Relaxed structures from a DFT study of W substituting for Al at the Σ5 (310)[001] symmetric tilt grain boundary in CsCl-type RhAl

They can include metastable forms and reference structures, such as a clean host or a free molecule. Learned potentials proposed many of the starting structures, and made any amorphous part.

A slab (Al77Rh78W), relaxed in r2SCAN with the first 24 atoms held:
156
Lattice="8.9356 0 0 0 9.419 0 0 0 38.47" pbc="T T F"
Al 1.491 3.22 15.878
Al 4.47 3.22 15.878
Al 7.448 3.22 15.878
Rh 0.002 1.298 16.538
Rh 2.98 1.298 16.538
Rh 5.959 1.298 16.538
Al 1.491 6.065 16.52
Al 4.47 6.065 16.52
Al 7.448 6.065 16.52
Rh 0.002 4.334 17.822
Rh 2.98 4.334 17.822
Rh 5.959 4.334 17.822
Al 1.491 8.882 17.813
Al 4.47 8.882 17.813
Al 7.448 8.882 17.813
Rh 0.002 1.294 19.109
Rh 2.98 1.294 19.109
Rh 5.959 1.294 19.109
Al 1.491 6.041 19.126
Al 4.47 6.041 19.126
Al 7.448 6.041 19.126
Al 1.491 3.213 19.758
Al 4.47 3.213 19.758
Al 7.448 3.213 19.758
Al 1.492 3.184 6.507
Al 4.47 3.184 6.507
Al 7.449 3.184 6.507
Rh 0.002 1.374 7.342
Rh 2.981 1.374 7.342
Rh 5.959 1.374 7.341
Al 1.491 8.889 8.114
Al 4.47 8.889 8.114
Al 7.448 8.889 8.114
Rh 0.003 4.237 8.199
Rh 2.981 4.237 8.199
Rh 5.96 4.237 8.199
Al 1.491 2.373 9.122
Al 4.47 2.373 9.121
Al 7.448 2.373 9.121
Rh 0.001 7.109 9.134
Rh 2.979 7.109 9.134
Rh 5.958 7.109 9.134
Al 1.491 5.227 9.982
Al 4.47 5.227 9.982
Al 7.448 5.227 9.982
Rh 0.002 0.483 10.089
Rh 2.98 0.483 10.089
Rh 5.959 0.483 10.089
Al 1.491 7.981 10.946
Al 4.469 7.981 10.946
Al 7.448 7.981 10.946
Rh 0.002 3.31 11.01
Rh 2.981 3.31 11.01
Rh 5.959 3.31 11.01
Al 1.491 1.412 11.94
Al 4.469 1.412 11.94
Al 7.448 1.412 11.94
Rh 0.002 6.096 11.977
Rh 2.98 6.096 11.977
Rh 5.959 6.096 11.977
Al 1.491 4.203 12.872
Al 4.47 4.203 12.872
Al 7.448 4.203 12.872
Rh 0.002 8.922 12.862
Rh 2.98 8.922 12.862
Rh 5.958 8.922 12.861
Rh 0.001 2.344 13.82
Rh 2.98 2.344 13.82
Rh 5.958 2.344 13.82
Al 1.491 7.047 13.834
Al 4.47 7.047 13.834
Al 7.448 7.047 13.834
Al 1.491 0.436 14.751
Al 4.47 0.436 14.751
Al 7.448 0.436 14.751
Rh 0.002 5.09 14.783
Rh 2.98 5.09 14.783
Rh 5.959 5.09 14.783
Rh 0.002 7.951 15.736
Rh 2.981 7.951 15.737
Rh 5.959 7.951 15.736
Rh 0.001 7.935 19.905
Rh 2.979 7.935 19.905
Rh 5.958 7.934 19.905
Al 1.491 0.421 20.875
Al 4.469 0.421 20.874
Al 7.448 0.421 20.874
Rh 0.001 5.079 20.886
Rh 2.98 5.079 20.886
Rh 5.959 5.08 20.888
Rh 0.001 2.323 21.838
Rh 2.98 2.323 21.838
Rh 5.958 2.324 21.836
Al 1.491 7.028 21.797
Al 4.47 7.028 21.798
Al 7.448 7.028 21.798
Al 1.491 4.178 22.77
Al 4.469 4.178 22.771
Al 7.449 4.178 22.771
Rh 0.002 8.909 22.784
Rh 2.981 8.909 22.784
Rh 5.959 8.91 22.783
Al 1.491 1.39 23.69
Al 4.47 1.391 23.688
Al 7.447 1.391 23.688
Rh 0.003 6.086 23.702
Rh 2.979 6.086 23.703
Rh 5.959 6.085 23.704
Rh 0.004 3.265 24.659
Rh 2.979 3.265 24.659
Rh 5.959 3.265 24.658
Al 1.492 7.976 24.654
Al 4.47 7.975 24.653
Al 7.449 7.975 24.653
Rh 2.984 0.461 25.596
Rh 5.959 0.459 25.596
Rh 8.934 0.461 25.596
Al 1.492 5.154 25.606
Al 4.464 5.151 25.605
Al 7.454 5.151 25.605
Rh 0 7.048 26.534
Rh 2.983 7.048 26.534
Rh 5.959 7.048 26.527
Al 1.492 2.333 26.57
Al 4.474 2.338 26.56
Al 7.445 2.338 26.559
Rh 0.01 4.193 27.463
Rh 2.973 4.194 27.463
Rh 5.96 4.203 27.452
Al 1.492 8.967 27.466
Al 4.475 8.971 27.483
Al 7.444 8.971 27.483
Al 1.492 6.101 28.428
Al 4.473 6.089 28.418
Al 7.445 6.089 28.418
Rh 0.002 1.436 28.493
Rh 2.982 1.436 28.493
Rh 5.96 1.46 28.505
Rh 5.96 8.017 29.279
Rh 0.018 8.057 29.308
Rh 2.966 8.058 29.308
Al 4.451 3.337 29.476
Al 7.468 3.337 29.476
Al 1.492 3.278 29.608
Rh 0.009 5.24 30.207
Rh 2.975 5.24 30.206
Rh 5.959 5.201 30.196
Al 4.504 0.466 30.358
Al 7.415 0.466 30.359
W 1.491 0.408 30.476
Al 4.491 6.941 31.224
Al 7.428 6.94 31.225
Al 1.492 6.957 31.317
Rh 5.959 8.769 31.995
Rh 3.039 8.83 32.052
Rh 8.88 8.829 32.052

A slab (Al77Rh78W), relaxed in r2SCAN with the first 24 atoms held:
156
Lattice="8.9356 0 0 0 9.419 0 0 0 38.47" pbc="T T F"
Al 1.491 3.22 15.878
Al 4.47 3.22 15.878
Al 7.448 3.22 15.878
Rh 0.002 1.298 16.538
Rh 2.98 1.298 16.538
Rh 5.959 1.298 16.538
Al 1.491 6.065 16.52
Al 4.47 6.065 16.52
Al 7.448 6.065 16.52
Rh 0.002 4.334 17.822
Rh 2.98 4.334 17.822
Rh 5.959 4.334 17.822
Al 1.491 8.882 17.813
Al 4.47 8.882 17.813
Al 7.448 8.882 17.813
Rh 0.002 1.294 19.109
Rh 2.98 1.294 19.109
Rh 5.959 1.294 19.109
Al 1.491 6.041 19.126
Al 4.47 6.041 19.126
Al 7.448 6.041 19.126
Al 1.491 3.213 19.758
Al 4.47 3.213 19.758
Al 7.448 3.213 19.758
Al 4.488 3.231 6.479
Al 7.431 3.23 6.479
Al 1.492 3.253 6.501
Rh 0.008 1.406 7.318
Rh 2.975 1.406 7.319
Rh 5.959 1.396 7.315
Al 4.476 8.87 8.001
Al 7.441 8.87 8.001
Rh 5.96 4.249 8.185
Rh 2.993 4.276 8.189
Rh 8.926 4.276 8.189
W 1.491 8.934 8.156
Al 1.491 2.435 9.105
Al 4.486 2.398 9.106
Al 7.432 2.398 9.105
Rh 0.015 7.121 9.099
Rh 2.966 7.121 9.1
Rh 5.958 7.125 9.109
Rh 0.003 0.482 10.038
Rh 2.979 0.482 10.039
Al 1.491 5.221 9.991
Al 4.492 5.225 9.986
Al 7.426 5.225 9.986
Rh 5.958 0.495 10.069
Al 4.485 7.986 10.934
Al 7.431 7.986 10.934
Rh 2.986 3.307 11.004
Rh 5.959 3.314 11.012
Rh 8.932 3.306 11.004
Al 1.491 7.967 10.971
Al 1.49 1.417 11.931
Al 4.488 1.423 11.951
Al 7.429 1.422 11.951
Rh 2.987 6.095 11.96
Rh 5.959 6.103 11.972
Rh 8.93 6.096 11.96
Rh 2.984 8.93 12.839
Rh 8.933 8.93 12.839
Al 1.491 4.204 12.871
Al 4.471 4.206 12.877
Al 7.446 4.206 12.877
Rh 5.958 8.927 12.855
Rh 0.002 2.342 13.813
Rh 2.979 2.342 13.813
Rh 5.958 2.347 13.828
Al 1.491 7.048 13.829
Al 4.468 7.05 13.833
Al 7.449 7.05 13.833
Al 1.491 0.438 14.748
Al 4.469 0.436 14.754
Al 7.448 0.435 14.754
Rh 0.003 5.093 14.776
Rh 2.979 5.093 14.776
Rh 5.959 5.096 14.779
Rh 0.004 7.952 15.726
Rh 2.978 7.951 15.727
Rh 5.959 7.951 15.732
Rh 0 7.935 19.902
Rh 2.98 7.935 19.902
Rh 5.958 7.935 19.905
Al 1.49 0.422 20.874
Al 4.469 0.423 20.874
Al 7.447 0.423 20.874
Rh 0.001 5.08 20.888
Rh 2.98 5.08 20.887
Rh 5.958 5.081 20.888
Rh 0.001 2.324 21.838
Rh 2.979 2.324 21.838
Rh 5.958 2.324 21.838
Al 1.49 7.029 21.795
Al 4.47 7.029 21.796
Al 7.447 7.029 21.796
Al 1.49 4.177 22.773
Al 4.469 4.177 22.773
Al 7.447 4.177 22.773
Rh 0.001 8.911 22.781
Rh 2.98 8.911 22.781
Rh 5.958 8.912 22.783
Al 1.49 1.393 23.691
Al 4.468 1.393 23.692
Al 7.447 1.393 23.692
Rh 0.001 6.088 23.699
Rh 2.98 6.088 23.699
Rh 5.958 6.088 23.7
Rh 0.001 3.265 24.663
Rh 2.98 3.265 24.663
Rh 5.958 3.265 24.664
Al 1.49 7.98 24.65
Al 4.469 7.98 24.651
Al 7.447 7.98 24.651
Rh 0.001 0.463 25.597
Rh 2.979 0.463 25.597
Rh 5.957 0.463 25.598
Al 1.49 5.156 25.6
Al 4.468 5.156 25.6
Al 7.447 5.156 25.6
Rh 0 7.053 26.521
Rh 2.979 7.053 26.521
Rh 5.957 7.053 26.522
Al 1.49 2.334 26.578
Al 4.468 2.334 26.578
Al 7.447 2.334 26.578
Rh 0 4.209 27.454
Rh 2.979 4.209 27.454
Rh 5.957 4.209 27.454
Al 1.49 8.974 27.483
Al 4.468 8.974 27.483
Al 7.447 8.974 27.483
Al 1.489 6.109 28.414
Al 4.468 6.109 28.414
Al 7.446 6.109 28.414
Rh 0.001 1.453 28.515
Rh 2.979 1.453 28.515
Rh 5.958 1.453 28.515
Rh 0 8.024 29.277
Rh 2.979 8.024 29.277
Rh 5.957 8.024 29.277
Al 1.489 3.334 29.486
Al 4.468 3.334 29.486
Al 7.446 3.334 29.486
Rh -0.001 5.228 30.197
Rh 2.978 5.228 30.197
Rh 5.957 5.228 30.197
Al 1.489 0.417 30.346
Al 4.468 0.417 30.346
Al 7.446 0.417 30.346
Al 1.489 6.968 31.22
Al 4.468 6.968 31.221
Al 7.446 6.968 31.221
Rh 0 8.774 31.985
Rh 2.978 8.774 31.985
Rh 5.957 8.774 31.986
